Computed properties of Cs8AgAu3Bi4 (C2/m)

This crystal was modelled from Cs2AuSb (Cmcm; itself a constructed crystal) by replacing Sb by Bi, then replacing 25% of the Au by Ag in an ordered pattern.

Structure relaxed by r2SCAN in the program VASP. Also run on that structure: the hybrid HSE06 (VASP). Relaxed separately: PBEsol (VASP).

Computing times, on virtual CPUs of a shared Intel Xeon server
Method | k-points | One run
r2SCAN (VASP) | 4×4×4 | not given
r2SCAN (GPAW) | 4×4×4 | 24 min on 8 CPUs
PBEsol (VASP) | 4×4×4 | not given
PBE0 (VASP) | 2×2×2 | not given
HSE06 (VASP) | 2×2×2 | not given
One run is the wall time to compute the 16-atom cell from scratch, at fixed geometry with those k-points, plus any analysis of its bands, orbitals and charges, which differs between methods.

Spin-orbit coupling is left out of the properties listed below, though the crystal holds Bi.

Method | Band gap (eV) | Formation energy (eV/atom) | Volume per atom (Å³) | Harmonic-mean electron mass (m_e)
r2SCAN | 1.16 | −0.524 | 44.51 | 0.226
HSE06 | 1.35 | n/a | n/a | n/a
PBEsol | 0.90 | −0.398 | 42.15 | 0.206

In r2SCAN the gap is direct in this ordered cell; the valence edge is mainly Bi p and Au d; the conduction edge is mainly Bi s, Au d and Cs s. PBE0 typically makes a semiconductor's gap 0.5 eV too wide. The hybrid PBE0 in the program VASP disagrees on the band gap, giving 1.94 eV.

At 0 K, the machine-learned potential PET-OMAD-S finds a vibration that is very soft or unstable.

The crystal is monoclinic (C2/m). Its primitive cell in extended XYZ format, in Å:
16
Lattice="0 -8.1583 0.0025 -5.9514 4.0811 -7.3352 5.9514 -4.0773 -7.3327" pbc="T T T"
Bi 0 -2.027 -5.474
Bi 0 -2.08 -12.854
Bi 0 -6.074 -1.811
Bi 0 -6.128 -9.192
Cs 1.953 -5.622 -5.494
Cs -3.966 -1.467 -5.473
Cs 3.966 -6.687 -9.193
Cs -1.953 -2.533 -9.171
Cs -3.966 1.471 -9.195
Cs 1.953 -2.533 -9.171
Cs -1.953 -5.622 -5.494
Cs 3.966 -9.625 -5.47
Ag 0 0 0
Au 0 0.002 -7.334
Au 0 -8.132 -11.088
Au 0 -0.023 -3.577